Relaxed structures: P63/mmc Ti(10-10) on Pnma LaRhO3(110)

4 cells of Ti(10-10) on 1 of LaRhO3(110), with [1-21-3] along [001]; the film is strained by +3.6% and −4.6% in the plane and +1.4% along its normal. The learned potential PET-MAD placed the film on the substrate, for up to three pairs of terminations. DFT then relaxed up to 6 Å on each side of the interface, with the rest of the substrate held and the rest of the film rigid, and the same atoms of each slab alone.

The interface (La20O60Rh20Ti40), relaxed in r2SCAN+rVV10:
140
Lattice="5.5137 0 0 0 9.7387 0 0 0 48" pbc="T T F"
O 1.539 5.68 6.775
Rh 0.21 6.913 6.772
O 0.368 8.795 6.94
La 5.509 3.323 7.161
O 4.051 1.091 7.38
O 1.341 1.518 7.368
O 3.324 3.775 7.421
La 2.811 8.91 7.559
O 4.046 6.736 7.66
Rh 0.072 0.422 8.398
Rh 2.7 5.397 8.373
O 1.062 4.32 9.054
La 2.741 2.343 9.25
O 2.105 7.171 9.353
O 1.748 0.129 9.581
O 5.099 2.085 9.567
O 4.41 8.938 9.61
La 5.365 6.788 9.841
O 3.853 4.762 10.017
Rh 0.015 3.713 10.722
Rh 2.739 8.556 10.723
O 1.68 2.713 11.412
La 0.083 0.633 11.594
O 0.537 5.375 11.769
O 3.834 7.25 11.876
O 1.078 8.216 11.874
O 3.294 0.352 11.981
La 2.84 5.094 12.156
O 4.436 3.012 12.334
Rh 2.757 2.023 13.032
Rh 0 6.893 13.032
O 1.078 1.034 13.73
La 2.674 8.691 13.909
O 2.22 3.695 14.084
O 4.436 5.569 14.191
O 1.679 6.535 14.189
O 4.977 8.41 14.296
La 5.431 3.414 14.471
O 3.834 1.332 14.649
Rh 0 0.343 15.347
Rh 2.757 5.212 15.347
O 1.679 9.093 16.045
La 0.083 7.011 16.224
O 0.537 2.014 16.399
O 3.834 3.889 16.506
O 1.078 4.855 16.504
O 3.294 6.73 16.61
La 2.84 1.734 16.786
O 4.436 9.39 16.964
Rh 0 3.532 17.662
Rh 2.757 8.401 17.662
O 1.078 7.412 18.36
La 2.674 5.33 18.539
O 2.22 0.334 18.714
O 4.436 2.209 18.82
O 1.679 3.175 18.819
O 4.977 5.05 18.925
La 5.431 0.053 19.101
O 3.834 7.71 19.279
Rh 2.757 1.852 19.977
Rh 0 6.721 19.977
O 1.679 5.732 20.675
La 0.083 3.65 20.853
O 0.537 8.392 21.029
O 3.834 0.529 21.135
O 1.078 1.495 21.134
O 3.294 3.369 21.24
La 2.84 8.112 21.415
O 4.436 6.03 21.594
Rh 0 0.172 22.292
Rh 2.757 5.041 22.292
O 1.078 4.052 22.99
La 2.674 1.97 23.168
O 2.22 6.712 23.343
O 4.436 8.587 23.45
O 1.679 9.553 23.448
O 4.958 1.629 23.56
La 5.446 6.431 23.757
O 3.845 4.37 23.878
Rh 0.043 3.321 24.55
Rh 2.759 8.231 24.611
O 1.64 2.463 25.402
La 0.16 0.36 25.481
O 0.544 4.873 25.677
O 3.826 6.915 25.835
O 1.018 7.91 25.773
O 3.371 9.729 25.907
La 2.99 4.684 25.98
O 4.521 2.637 26.29
Rh 0.005 6.649 27.07
Rh 3.053 1.528 27.224
La 2.689 8.168 27.618
La 0.511 3.456 27.84
O 1.724 5.903 27.795
O 1.339 0.708 28.106
O 2.843 3.097 28.53
O 4.583 5.369 28.479
O 4.251 8.615 29.475
Ti 0.293 9.734 29.573
Rh 2.1 5.946 29.81
Ti 4.91 6.82 29.764
Ti 2.546 1.65 29.873
Ti 3.648 4.201 29.952
O 1.996 9.548 30.601
Ti 4.883 2.134 31.301
Ti 1.623 7.679 31.31
Ti 3.842 9.319 31.345
Ti 0.753 4.665 31.373
Ti 3.8 5.772 32.343
Ti 1.263 0.58 32.431
Ti 2.613 3.154 32.643
Ti 5.27 8.019 33.082
Ti 5.283 3.361 33.745
Ti 3.94 0.881 33.824
Ti 1.163 5.654 33.836
Ti 2.544 8.144 33.834
Ti 1.849 2.006 35.37
Ti 3.228 4.441 35.37
Ti 4.606 6.876 35.37
Ti 0.471 9.31 35.37
Ti 4.607 2.011 36.325
Ti 0.472 4.445 36.325
Ti 1.851 6.88 36.325
Ti 3.229 9.315 36.325
Ti 1.156 0.792 37.929
Ti 2.534 3.227 37.929
Ti 3.913 5.661 37.929
Ti 5.291 8.096 37.929
Ti 3.915 0.794 38.891
Ti 5.293 3.229 38.891
Ti 1.158 5.664 38.891
Ti 2.537 8.099 38.891
Ti 1.842 1.998 40.38
Ti 3.22 4.433 40.38
Ti 4.598 6.867 40.38
Ti 0.463 9.302 40.38
Ti 4.597 2.01 41.293
Ti 0.462 4.445 41.293
Ti 1.841 6.88 41.293
Ti 3.219 9.314 41.293

The strained slab of P63/mmc Ti(10-10) alone (Ti40), relaxed in r2SCAN+rVV10:
40
Lattice="5.5137 0 0 0 9.7387 0 0 0 24" pbc="T T F"
Ti 4.737 6.509 6.449
Ti 0.339 9.155 6.448
Ti 1.979 1.639 6.453
Ti 3.098 4.286 6.451
Ti 4.628 1.761 7.489
Ti 0.456 4.162 7.489
Ti 1.869 6.633 7.488
Ti 3.215 9.028 7.488
Ti 1.164 0.523 8.829
Ti 2.542 2.96 8.791
Ti 3.919 5.396 8.828
Ti 5.298 7.829 8.792
Ti 3.921 0.526 9.946
Ti 1.166 5.394 9.947
Ti 5.301 2.96 9.983
Ti 2.544 7.829 9.984
Ti 1.853 1.74 11.527
Ti 3.231 4.175 11.527
Ti 4.61 6.609 11.527
Ti 0.474 9.044 11.527
Ti 4.611 1.744 12.483
Ti 0.476 4.179 12.483
Ti 1.854 6.614 12.483
Ti 3.232 9.049 12.483
Ti 1.159 0.526 14.086
Ti 2.538 2.96 14.086
Ti 3.916 5.395 14.086
Ti 5.295 7.83 14.086
Ti 3.918 0.528 15.048
Ti 5.297 2.963 15.048
Ti 1.161 5.398 15.048
Ti 2.54 7.832 15.048
Ti 1.845 1.732 16.538
Ti 3.224 4.166 16.538
Ti 4.602 6.601 16.538
Ti 0.467 9.036 16.538
Ti 4.601 1.744 17.45
Ti 0.466 4.178 17.45
Ti 1.844 6.613 17.45
Ti 3.222 9.048 17.45
